Relaxed crystal structures

Y2CH (R-3m), relaxed in PBEsol:
{"group": "R-3m", "cell": {"a": 3.57, "c": 17.014}, "sites": [["Y", "6c", 0, 0, 0.2565], ["C", "3a", 0, 0, 0], ["H", "3b", 0, 0, 0.5]]}
